Relaxed structures: BaAlSnH

One point defect at a time was put into BaAlSnH: H vacancy; Sn vacancy; Ba vacancy. The perfect cell has 36 atoms. Its lattice was held, and the atoms relaxed.

BaAlSnH (P3m1), relaxed in r2SCAN:
{"group": "P3m1", "cell": {"a": 4.598, "c": 5.364}, "sites": [["Al", "1c", "2/3", "1/3", 0.5665], ["Ba", "1a", 0, 0, 0.9991], ["H", "1c", "2/3", "1/3", 0.8867], ["Sn", "1b", "1/3", "2/3", 0.4601]]}

BaAlSnH (P3m1), relaxed in PBEsol:
{"group": "P3m1", "cell": {"a": 4.571, "c": 5.166}, "sites": [["Al", "1c", "2/3", "1/3", 0.5605], ["Ba", "1a", 0, 0, 0.9952], ["H", "1c", "2/3", "1/3", 0.898], ["Sn", "1b", "1/3", "2/3", 0.4587]]}

A neutral H vacancy in BaAlSnH (P3m1), 36-atom cell, relaxed in r2SCAN:
{"group": "R3m", "cell": {"a": 13.793, "c": 16.091}, "sites": [["Al", "3a", 0, 0, 0.0346], ["Al", "3a", 0, 0, 0.3668], ["Al", "3a", 0, 0, 0.7008], ["Al", "18c", 0.0001, 0.3334, 0.0337], ["Ba", "9b", 0.1095, 0.5548, 0.8882], ["Ba", "9b", 0.1107, 0.2213, 0.5561], ["Ba", "9b", 0.1108, 0.2216, 0.8892], ["H", "3a", 0, 0, 0.5941], ["H", "3a", 0, 0, 0.9275], ["H", "18c", 0.0003, 0.3342, 0.5933], ["Sn", "9b", 0.2211, 0.1105, 0.4021], ["Sn", "9b", 0.2221, 0.4441, 0.402], ["Sn", "9b", 0.2222, 0.1111, 0.0695]]}

A neutral H vacancy in BaAlSnH (P3m1), 36-atom cell, relaxed in PBEsol:
{"group": "R3m", "cell": {"a": 13.714, "c": 15.497}, "sites": [["Al", "3a", 0, 0, 0.0366], ["Al", "3a", 0, 0, 0.3664], ["Al", "3a", 0, 0, 0.7025], ["Al", "18c", 0.0004, 0.3335, 0.0355], ["Ba", "9b", 0.1087, 0.5544, 0.8892], ["Ba", "9b", 0.1107, 0.2214, 0.8903], ["Ba", "9b", 0.1108, 0.2216, 0.5575], ["H", "3a", 0, 0, 0.5901], ["H", "3a", 0, 0, 0.9238], ["H", "18c", 0.0004, 0.3345, 0.5896], ["Sn", "9b", 0.2206, 0.1103, 0.4032], ["Sn", "9b", 0.222, 0.444, 0.402], ["Sn", "9b", 0.2221, 0.111, 0.0701]]}

A neutral Sn vacancy in BaAlSnH (P3m1), 36-atom cell, spin-polarized, relaxed in r2SCAN:
{"group": "R3m", "cell": {"a": 13.793, "c": 16.091}, "sites": [["Al", "9b", 0.1051, 0.2101, 0.265], ["Al", "9b", 0.1103, 0.2207, 0.9222], ["Al", "9b", 0.111, 0.222, 0.5857], ["Ba", "9b", 0.2197, 0.4395, 0.1087], ["Ba", "9b", 0.2201, 0.4401, 0.7782], ["Ba", "9b", 0.2222, 0.4443, 0.4426], ["H", "9b", 0.1009, 0.2018, 0.1581], ["H", "9b", 0.11, 0.22, 0.8149], ["H", "9b", 0.1103, 0.2206, 0.478], ["Sn", "3a", 0, 0, 0.6214], ["Sn", "3a", 0, 0, 0.9593], ["Sn", "18c", 0.0002, 0.3327, 0.2882]]}

A neutral Sn vacancy in BaAlSnH (P3m1), 36-atom cell, spin-polarized, relaxed in PBEsol:
{"group": "R3m", "cell": {"a": 13.714, "c": 15.497}, "sites": [["Al", "9b", 0.1026, 0.2052, 0.2683], ["Al", "9b", 0.1105, 0.221, 0.9238], ["Al", "9b", 0.1111, 0.2221, 0.5875], ["Ba", "9b", 0.2192, 0.4383, 0.111], ["Ba", "9b", 0.22, 0.4401, 0.7787], ["Ba", "9b", 0.2222, 0.1111, 0.777], ["H", "9b", 0.1009, 0.2019, 0.1556], ["H", "9b", 0.11, 0.2199, 0.4738], ["H", "9b", 0.1101, 0.2202, 0.8109], ["Sn", "3a", 0, 0, 0.6223], ["Sn", "3a", 0, 0, 0.9592], ["Sn", "18c", 0.0005, 0.3319, 0.2881]]}

A neutral Ba vacancy in BaAlSnH (P3m1), 36-atom cell, spin-polarized, relaxed in r2SCAN:
{"group": "R3m", "cell": {"a": 13.793, "c": 16.091}, "sites": [["Al", "9b", 0.2148, 0.1074, 0.1408], ["Al", "9b", 0.2221, 0.4441, 0.4781], ["Al", "9b", 0.2221, 0.4443, 0.1449], ["Ba", "3a", 0, 0, 0.3343], ["Ba", "3a", 0, 0, 0.668], ["Ba", "18c", 0.0006, 0.3359, 0.666], ["H", "9b", 0.2156, 0.4312, 0.7044], ["H", "9b", 0.2219, 0.4437, 0.3714], ["H", "9b", 0.2222, 0.4444, 0.0378], ["Sn", "9b", 0.1093, 0.5546, 0.8495], ["Sn", "9b", 0.1108, 0.2216, 0.8468], ["Sn", "9b", 0.1109, 0.2218, 0.5142]]}

A neutral Ba vacancy in BaAlSnH (P3m1), 36-atom cell, spin-polarized, relaxed in PBEsol:
{"group": "R3m", "cell": {"a": 13.714, "c": 15.497}, "sites": [["Al", "9b", 0.2162, 0.1081, 0.1404], ["Al", "9b", 0.2213, 0.1107, 0.8139], ["Al", "9b", 0.2222, 0.4444, 0.1473], ["Ba", "3a", 0, 0, 0.3358], ["Ba", "3a", 0, 0, 0.6695], ["Ba", "18c", 0.0016, 0.3339, 0.0012], ["H", "9b", 0.2164, 0.4328, 0.6981], ["H", "9b", 0.222, 0.444, 0.3677], ["H", "9b", 0.2221, 0.1111, 0.3679], ["Sn", "9b", 0.1098, 0.5549, 0.8497], ["Sn", "9b", 0.1108, 0.5554, 0.1815], ["Sn", "9b", 0.111, 0.222, 0.85]]}
